Relaxed structures: Fm-3m LaTe(100) on Pnma TiSi(210)

5 cells of LaTe(100) on 2 of TiSi(210), with [031] along [1-20]; the film is strained by −2.4% and −4.7% in the plane and +0.8% along its normal. The learned potential PET-MAD placed the film on the substrate, for up to three pairs of terminations. DFT then relaxed up to 6 Å on each side of the interface, with the rest of the substrate held and the rest of the film rigid, and the same atoms of each slab alone.

The interface (20 La, 40 Si, 20 Te and 40 Ti atoms), relaxed in r2SCAN+rVV10:
120
Lattice="0 9.7399 0 -9.9762 0 0 0 0 38.4" pbc="T T F"
Si -9.239 1.668 7.357
Si -4.251 1.668 7.357
Si -8.221 6.538 7.356
Si -3.233 6.538 7.356
Ti -8.096 4.033 7.796
Ti -3.108 4.033 7.796
Ti -9.363 8.901 7.794
Ti -4.375 8.901 7.794
Si -5.653 3.433 8.069
Si -0.665 3.433 8.069
Si -6.817 8.303 8.068
Si -1.829 8.303 8.068
Ti -6.835 1.139 8.213
Ti -1.847 1.139 8.213
Ti -5.636 6.01 8.215
Ti -0.648 6.01 8.215
Si -9.316 4.338 9.94
Si -4.328 4.338 9.94
Si -8.144 9.208 9.938
Si -3.156 9.208 9.938
Ti -9.322 1.777 10.025
Ti -4.334 1.777 10.025
Ti -8.137 6.647 10.025
Ti -3.149 6.647 10.025
Ti -6.868 3.752 10.536
Ti -1.88 3.752 10.536
Ti -5.604 8.623 10.536
Ti -0.616 8.623 10.536
Si -6.733 1.203 10.716
Si -1.745 1.203 10.716
Si -5.738 6.073 10.716
Si -0.75 6.073 10.716
Si -8.204 2.121 12.331
Si -3.216 2.121 12.331
Si -9.254 6.991 12.331
Si -4.266 6.991 12.331
Ti -9.337 4.425 12.477
Ti -4.349 4.425 12.477
Ti -8.121 9.295 12.477
Ti -3.133 9.295 12.477
Ti -5.627 1.549 12.969
Ti -0.639 1.549 12.969
Ti -6.843 6.419 12.969
Ti -1.855 6.419 12.969
Si -6.765 3.856 13.121
Si -1.772 3.852 13.106
Si -5.712 8.722 13.108
Si -0.721 8.723 13.12
Si -3.235 4.801 14.704
Si -9.23 9.68 14.725
Si -4.255 9.686 14.696
Si -8.204 4.816 14.759
Ti -3.121 2.249 14.927
Ti -8.101 2.256 14.942
Ti -9.338 7.12 14.934
Ti -4.349 7.126 14.93
Ti -5.635 4.226 15.415
Ti -0.649 4.239 15.393
Ti -6.819 9.102 15.405
Ti -1.846 9.106 15.423
Si -0.66 1.673 15.502
Si -1.837 6.534 15.497
Si -5.679 1.669 15.57
Si -6.755 6.535 15.565
Ti -4.244 0.023 17.143
Ti -9.281 0.059 17.219
Ti -3.193 4.902 17.186
Si -9.319 2.625 17.338
Ti -8.151 4.923 17.306
Si -8.081 7.503 17.313
Si -4.343 2.575 17.385
Si -3.114 7.473 17.362
Ti -0.523 6.948 17.53
Ti -1.931 2.028 17.581
Ti -6.916 2.024 17.833
Ti -5.538 6.917 17.823
Si -5.734 4.374 18.006
Si -0.8 4.409 18.013
Si -6.613 9.257 18.017
Si -1.671 9.248 18.123
La -4.211 0.47 20.192
La -2.271 6.334 20.207
La -0.15 2.322 20.312
La -8.322 8.202 20.273
La -6.205 4.354 20.877
Te -7.179 1.4 20.969
Te -5.25 7.315 20.982
Te -3.148 3.334 21.147
Te -9.249 5.297 21.191
Te -1.288 9.196 21.312
Te -4.195 0.421 24.243
Te -8.18 8.221 24.233
La -7.18 1.396 24.29
Te -0.188 2.368 24.259
La -3.176 3.335 24.337
Te -6.177 4.319 24.301
Te -2.203 6.264 24.272
La -5.191 7.249 24.291
La -9.182 5.298 24.359
La -1.198 9.186 24.41
Te -7.186 1.399 27.5
Te -3.196 3.346 27.5
Te -9.181 5.295 27.5
Te -5.191 7.242 27.5
Te -1.201 9.191 27.5
La -4.192 0.423 27.721
La -0.202 2.372 27.721
La -6.187 4.319 27.721
La -2.197 6.267 27.721
La -8.182 8.215 27.721
La -7.184 1.405 30.599
La -3.194 3.353 30.599
La -9.179 5.301 30.599
La -5.189 7.249 30.599
La -1.198 9.197 30.599
Te -4.192 0.431 31.115
Te -0.202 2.379 31.115
Te -6.187 4.327 31.115
Te -2.197 6.275 31.115
Te -8.182 8.223 31.115

The strained slab of Fm-3m LaTe(100) alone (20 La and 20 Te atoms), relaxed in r2SCAN+rVV10:
40
Lattice="0 9.7399 0 -9.9762 0 0 0 0 24" pbc="T T F"
Te -7.161 1.389 6.754
Te -3.171 3.337 6.755
Te -9.157 5.285 6.754
Te -5.166 7.233 6.754
Te -1.176 9.181 6.754
La -4.168 0.415 7.34
La -0.178 2.363 7.34
La -6.164 4.311 7.34
La -2.173 6.259 7.34
La -8.159 8.207 7.34
La -7.161 1.388 10.098
La -3.171 3.336 10.099
La -9.156 5.284 10.098
La -5.166 7.232 10.098
La -1.175 9.18 10.098
Te -4.168 0.414 10.512
Te -0.178 2.362 10.512
Te -6.163 4.31 10.512
Te -2.173 6.258 10.512
Te -8.159 8.206 10.512
Te -7.163 1.387 13.529
Te -3.173 3.335 13.529
Te -9.158 5.283 13.529
Te -5.168 7.231 13.529
Te -1.177 9.179 13.529
La -4.169 0.412 13.75
La -0.178 2.36 13.75
La -6.164 4.308 13.75
La -2.174 6.256 13.75
La -8.159 8.204 13.75
La -7.161 1.394 16.628
La -3.171 3.342 16.628
La -9.156 5.29 16.628
La -5.166 7.238 16.628
La -1.175 9.186 16.628
Te -4.169 0.419 17.144
Te -0.178 2.367 17.144
Te -6.164 4.315 17.144
Te -2.174 6.263 17.144
Te -8.159 8.211 17.144
